Relaxed structures from a DFT study of the reaction BH3(g) → BH2* + H* (dissociative adsorption) at the two atoms of one dimer (bare Si and bare Si) on clean Si0.25Ge0.75(001)-2×1

They can include metastable forms and reference structures, such as a clean host or a free molecule. Learned potentials proposed many of the starting structures, and made any amorphous part.

A slab (BGe83H35Si29), relaxed in r2SCAN+rVV10 with the first 64 atoms held:
148
Lattice="15.8444 0 0 0 15.8444 0 0 0 25" pbc="T T F"
H 1.981 0.81 6
H 5.942 0.81 6
H 9.903 0.81 6
H 13.864 0.81 6
H 1.981 3.152 6
H 5.942 3.152 6
H 9.903 3.152 6
H 13.864 3.152 6
H 1.981 4.771 6
H 5.942 4.809 6.032
H 9.903 4.771 6
H 13.864 4.771 6
H 1.981 7.113 6
H 5.942 7.075 6.032
H 9.903 7.113 6
H 13.864 7.113 6
H 1.981 8.732 6
H 5.942 8.732 6
H 9.903 8.732 6
H 13.864 8.77 6.032
H 13.864 11.036 6.032
H 1.981 11.074 6
H 5.942 11.074 6
H 9.903 11.074 6
H 1.981 12.731 6.032
H 5.942 12.731 6.032
H 9.903 12.693 6
H 13.864 12.693 6
H 1.981 14.997 6.032
H 5.942 14.997 6.032
H 9.903 15.035 6
H 13.864 15.035 6
Ge 1.981 1.981 7
Ge 5.942 1.981 7
Ge 9.903 1.981 7
Ge 13.864 1.981 7
Ge 1.981 5.942 7
Si 5.942 5.942 7
Ge 9.903 5.942 7
Ge 13.864 5.942 7
Ge 1.981 9.903 7
Ge 5.942 9.903 7
Ge 9.903 9.903 7
Si 13.864 9.903 7
Si 1.981 13.864 7
Si 5.942 13.864 7
Ge 9.903 13.864 7
Ge 13.864 13.864 7
Ge 0 1.981 8.401
Ge 3.961 1.981 8.401
Si 7.922 1.981 8.401
Ge 11.883 1.981 8.401
Ge 0 5.942 8.401
Si 3.961 5.942 8.401
Ge 7.922 5.942 8.401
Ge 11.883 5.942 8.401
Ge 0 9.903 8.401
Ge 3.961 9.903 8.401
Ge 7.922 9.903 8.401
Si 11.883 9.903 8.401
Ge 0 13.864 8.401
Ge 3.961 13.864 8.401
Si 7.922 13.864 8.401
Ge 11.883 13.864 8.401
Si 7.906 0.003 9.718
Si 11.908 11.86 9.733
Ge 3.988 0.001 9.818
Ge 11.969 0.002 9.824
Si 15.828 0.004 9.794
Ge 7.846 3.931 9.784
Ge 3.979 3.994 9.787
Ge 11.896 3.955 9.816
Ge 15.768 3.961 9.808
Ge 0.023 7.922 9.829
Ge 3.995 7.894 9.803
Ge 7.915 7.919 9.819
Ge 11.934 7.945 9.791
Ge 3.944 11.882 9.821
Ge 7.879 11.913 9.786
Si 15.821 11.882 9.776
Ge 9.855 3.93 11.108
Ge 1.946 3.984 11.108
Si 2.022 7.965 11.131
Si 1.92 11.854 11.086
Ge 9.934 11.88 11.079
Si 1.963 15.831 11.067
Ge 9.887 15.798 11.072
Ge 9.938 7.94 11.161
Ge 13.845 11.894 11.195
Ge 6.007 0 11.252
Si 13.932 0.028 11.261
Ge 13.831 3.927 11.33
Ge 5.911 3.969 11.314
Ge 5.964 7.918 11.307
Ge 13.89 7.921 11.29
Ge 5.919 11.899 11.294
Ge 1.976 1.945 12.442
Si 1.98 9.923 12.42
Ge 1.987 13.85 12.416
Si 9.878 13.845 12.431
Ge 9.872 1.933 12.493
Ge 9.883 5.899 12.499
Ge 1.973 5.994 12.499
Si 9.891 9.94 12.45
Si 13.865 1.931 12.701
Ge 5.959 9.917 12.748
Ge 13.876 9.933 12.707
Ge 13.862 13.894 12.668
Ge 5.905 1.967 12.752
Ge 5.973 5.948 12.793
Ge 13.915 5.939 12.772
Ge 5.963 13.882 12.76
Si 3.825 1.848 14.008
Ge 11.821 1.842 14.027
Ge 0.047 2.093 14.027
Ge 3.833 9.822 14.002
Ge 11.76 9.892 13.991
Ge 0.134 9.972 14.008
Ge 8.08 10.056 14.027
Ge 0.082 13.713 14.037
Si 8.077 13.78 13.975
Si 3.86 14.035 13.99
Ge 11.752 14.041 13.975
Ge 7.968 2.073 14.136
Si 0.112 5.833 14.086
Ge 8.056 5.828 14.137
Ge 11.816 5.99 14.072
Ge 3.882 6.076 14.11
Si 0.991 7.875 14.749
Ge 2.971 3.936 14.834
Ge 2.984 11.964 14.8
Ge 10.812 11.972 14.836
Ge 0.985 15.834 14.83
Si 8.924 15.837 14.752
Ge 10.899 3.914 14.919
Si 8.781 7.958 14.992
Si 11.119 7.956 15.231
Si 8.515 11.974 15.497
Ge 3.384 0.007 15.584
Ge 11.217 0.001 15.633
Ge 0.581 3.967 15.634
Ge 3.263 7.977 15.651
Ge 0.617 11.849 15.656
Ge 8.516 3.939 15.764
H 8.643 8 16.599
B 10.018 7.984 16.931
H 10.017 6.949 17.535
H 10.035 9.029 17.517

A slab (BGe83H35Si29), relaxed in r2SCAN+rVV10 with the first 64 atoms held:
148
Lattice="15.8444 0 0 0 15.8444 0 0 0 25" pbc="T T F"
H 1.981 0.81 6
H 5.942 0.81 6
H 9.903 0.81 6
H 13.864 0.81 6
H 1.981 3.152 6
H 5.942 3.152 6
H 9.903 3.152 6
H 13.864 3.152 6
H 1.981 4.771 6
H 5.942 4.809 6.032
H 9.903 4.771 6
H 13.864 4.771 6
H 1.981 7.113 6
H 5.942 7.075 6.032
H 9.903 7.113 6
H 13.864 7.113 6
H 1.981 8.732 6
H 5.942 8.732 6
H 9.903 8.732 6
H 13.864 8.77 6.032
H 13.864 11.036 6.032
H 1.981 11.074 6
H 5.942 11.074 6
H 9.903 11.074 6
H 1.981 12.731 6.032
H 5.942 12.731 6.032
H 9.903 12.693 6
H 13.864 12.693 6
H 1.981 14.997 6.032
H 5.942 14.997 6.032
H 9.903 15.035 6
H 13.864 15.035 6
Ge 1.981 1.981 7
Ge 5.942 1.981 7
Ge 9.903 1.981 7
Ge 13.864 1.981 7
Ge 1.981 5.942 7
Si 5.942 5.942 7
Ge 9.903 5.942 7
Ge 13.864 5.942 7
Ge 1.981 9.903 7
Ge 5.942 9.903 7
Ge 9.903 9.903 7
Si 13.864 9.903 7
Si 1.981 13.864 7
Si 5.942 13.864 7
Ge 9.903 13.864 7
Ge 13.864 13.864 7
Ge 0 1.981 8.401
Ge 3.961 1.981 8.401
Si 7.922 1.981 8.401
Ge 11.883 1.981 8.401
Ge 0 5.942 8.401
Si 3.961 5.942 8.401
Ge 7.922 5.942 8.401
Ge 11.883 5.942 8.401
Ge 0 9.903 8.401
Ge 3.961 9.903 8.401
Ge 7.922 9.903 8.401
Si 11.883 9.903 8.401
Ge 0 13.864 8.401
Ge 3.961 13.864 8.401
Si 7.922 13.864 8.401
Ge 11.883 13.864 8.401
Si 7.906 0.003 9.718
Si 11.907 11.86 9.734
Ge 3.988 0 9.817
Ge 11.969 0.002 9.824
Si 15.827 0.003 9.796
Ge 7.849 3.931 9.785
Ge 3.982 3.995 9.788
Ge 11.897 3.955 9.815
Ge 15.77 3.961 9.806
Ge 0.021 7.922 9.829
Ge 3.996 7.894 9.801
Ge 7.912 7.919 9.819
Ge 11.928 7.945 9.791
Ge 3.946 11.881 9.821
Ge 7.881 11.913 9.787
Si 15.822 11.883 9.774
Ge 9.857 3.93 11.112
Ge 1.947 3.983 11.107
Si 2.022 7.964 11.129
Si 1.92 11.855 11.084
Ge 9.934 11.879 11.084
Si 1.963 15.831 11.066
Ge 9.887 15.797 11.07
Ge 9.932 7.942 11.165
Ge 13.846 11.897 11.191
Ge 6.005 0 11.251
Si 13.93 0.028 11.262
Ge 13.833 3.924 11.327
Ge 5.913 3.973 11.316
Ge 5.961 7.918 11.306
Ge 13.885 7.92 11.287
Ge 5.921 11.895 11.295
Ge 1.974 1.945 12.441
Si 1.982 9.924 12.416
Ge 1.985 13.85 12.416
Si 9.874 13.847 12.431
Ge 9.868 1.928 12.494
Ge 9.863 5.9 12.502
Ge 1.976 5.993 12.497
Si 9.876 9.94 12.458
Si 13.864 1.931 12.703
Ge 5.9 1.967 12.749
Ge 13.886 9.934 12.7
Ge 13.86 13.893 12.67
Ge 5.981 5.95 12.796
Ge 13.923 5.936 12.765
Ge 5.968 9.915 12.751
Ge 5.959 13.882 12.757
Si 3.823 1.85 14.005
Ge 11.819 1.833 14.029
Ge 0.046 2.091 14.025
Ge 3.837 9.823 13.994
Ge 11.768 9.936 13.987
Ge 0.14 9.969 14.006
Ge 8.079 10.013 14.045
Ge 0.079 13.709 14.037
Si 8.071 13.783 13.972
Si 3.859 14.037 13.989
Ge 11.749 14.046 13.977
Ge 7.96 2.072 14.135
Si 0.115 5.829 14.086
Ge 11.822 5.942 14.071
Ge 3.888 6.079 14.108
Ge 8.056 5.877 14.15
Si 0.996 7.87 14.749
Ge 2.973 3.941 14.832
Ge 2.986 11.963 14.797
Ge 10.775 11.992 14.834
Ge 0.983 15.83 14.829
Si 8.918 15.838 14.754
Ge 10.856 3.89 14.913
Si 10.908 7.948 14.98
Si 8.591 7.968 15.232
Si 8.486 11.964 15.484
Ge 3.381 0.01 15.583
Ge 0.582 3.964 15.633
Ge 3.272 7.981 15.647
Ge 11.212 15.842 15.64
Ge 0.616 11.846 15.656
Ge 8.484 3.954 15.75
H 11.133 7.984 16.575
B 9.755 7.989 16.916
H 9.765 6.958 17.526
H 9.775 9.035 17.501
